Computed properties of BeZn3At8 (C2)

This crystal was modelled from BeAt2 (Ibam; itself a constructed crystal) by replacing 75% of the Be by Zn in an ordered pattern.

Method
We optimised the atoms and lattice with plane-wave r2SCAN+D3(BJ) in our DFT code, keeping the symmetry. For comparison we relaxed it with the hybrid HSE06+D3 (VASP) and rVV10 (our DFT code).

Computing times, on virtual CPUs of a shared AMD EPYC server
Method | k-points | One run
r2SCAN+D3(BJ) (our DFT code) | 4×4×3 | 2.6 min on 2 CPUs
rVV10 (our DFT code) | 4×4×3 | 2 min on 2 CPUs
r2SCAN+rVV10 (VASP) | 4×4×3 | not given
HSE06+D3 (VASP) | 2×2×2 | not given
One run is the wall time to compute the 12-atom cell from scratch, at fixed geometry with those k-points, plus any analysis of its bands, orbitals and charges, which differs between methods. Semilocal runs correct the energies, forces and stresses of HSE06+D3 (VASP) for a coarse k-mesh, and a single run's time leaves them out.

Spin-orbit coupling splits the 6p bands of At by 2 eV or more, so the gaps, masses and densities of states of a method without it are rough. HSE06+D3 (VASP): In tests on layered crystals, this functional mostly had a layer's own lattice within 1%, but put the layers 2 to 3% too far apart. The HSE06+D3 k-mesh is coarse, which can put its gap about 0.1 eV off.

Structure
Monoclinic, C2 (No. 5), with a = 9.069 Å, b = 11.723 Å, c = 9.077 Å, β = 92.7°
Zn 2a (0, 0.6271, 0), 4c (0.247, 0.1250, 0.253)
Be 2b (0, 0.1232, 1/2)
At 4c (0.004, 0.4976, 0.752), 4c (0.497, 0.4989, 0.270), 4c (0.230, 0.2477, 0.504), 4c (0.251, 0.2556, 0.006)

Be has 4 At at 2.54 Å; Zn has 4 At at 2.71 to 2.72 Å.

Stability
At 0 K, r2SCAN+D3(BJ) finds no imaginary vibration at the zone centre. Its r2SCAN+D3(BJ) energy of mixing from BeAt2 and ZnAt2 in the Ibam structure is +4 meV/atom.

Properties
Property | r2SCAN+D3(BJ) | HSE06+D3 | rVV10
Band gap (eV) | 2.57 | 3.27 | 1.62
Formation energy (eV/atom) | −0.693 | n/a | −0.524
Volume per atom (Å³) | 40.17 | 42.27 | 39.43
Harmonic-mean electron mass (m_e) | 0.465 | n/a | n/a
Harmonic-mean hole mass (m_e) | 0.53 | n/a | n/a

In r2SCAN+D3(BJ) the gap is indirect; the valence edge is mainly At p; the conduction edge is mainly Zn s and At p.